Relaxed point defects in Ba7U7O24 (P1)

Each is one defect in a periodic cell, named by the atoms that it adds and removes. Nearby atoms may have rearranged, and its site needn't be the most stable one. Unless it was free, the lattice is the bulk crystal's, which may come from another functional.

One O vacancy (Ba14O47U14, net moment 4 μB), relaxed in r2SCAN+U:
75
Lattice="-0.0136 7.165 -10.0024 -6.1563 3.5488 10.0665 0.0315 7.0979 20.1271" pbc="T T T"
U -0.043 7.412 -6.245
O -0.135 8.884 -4.784
O -0.062 2.435 -3.026
O -3.016 7.524 -2.884
Ba -0.137 7.367 -2.35
O -1.717 4.947 -2.311
U -0.088 3.692 -1.398
U -3.125 9.226 -1.318
O -1.782 8.21 -0.18
O -0.139 5.102 0.012
Ba -2.974 5.787 0.119
Ba -6.135 10.675 0.127
Ba -0.078 10.45 0.165
O -3.208 10.758 0.407
O -2.9 3.827 2.202
Ba -0.093 3.904 2.329
Ba -3.177 8.839 2.408
O -4.505 6.302 2.522
O -6.108 9.47 2.488
O -0.125 9.504 2.542
O -1.675 6.41 2.713
U -3.134 5.47 3.784
U -0.058 10.995 3.858
Ba -6.07 7.443 4.679
O -1.657 4.258 4.775
O -4.518 10.029 4.824
O -3.287 7.317 5.022
O -1.386 9.757 5.081
O -0.023 12.387 5.379
U -0.042 3.897 6.234
U -3.059 9.056 6.384
O -0.112 6.05 6.845
O -3.022 11.138 7.264
O -4.602 3.003 7.489
O -1.402 2.96 7.735
O -4.815 8.606 7.664
Ba -0.142 10.987 7.842
O -1.586 8.657 8.177
U -0.038 7.215 8.592
U -3.146 12.813 8.744
O -4.716 11.823 9.618
O -4.613 6.284 9.905
O -1.889 11.803 9.994
O -1.312 6.129 10.086
Ba -3.531 9.422 10.137
O -3.428 14.347 10.418
U -3.091 5.578 11.215
O -3.019 7.516 12.149
Ba -0.066 7.556 12.394
Ba -2.845 12.441 12.482
O -4.757 5.031 12.59
O -4.35 10.106 12.673
O -1.749 4.847 12.793
O -1.532 9.973 12.97
U -3.083 9.039 13.876
Ba -6.109 10.976 14.493
O -4.758 7.906 14.634
O -1.658 7.73 14.847
O -4.458 13.494 14.876
Ba -3.23 5.482 15.032
O -1.467 13.244 15.04
O -3.239 10.834 15.293
U -0.034 7.391 16.324
U -3.139 12.643 16.377
O -4.54 6.573 17.427
O -4.774 12.275 17.833
O -1.343 6.53 17.869
O -4.562 15.328 19.8
O -1.401 9.561 20.096
O -4.581 10.258 20.128
U -3.144 9.107 21.278
O -4.767 8.619 22.701
O -1.752 8.187 22.751
O -4.749 11.393 24.754
Ba -3.146 9.057 25.056
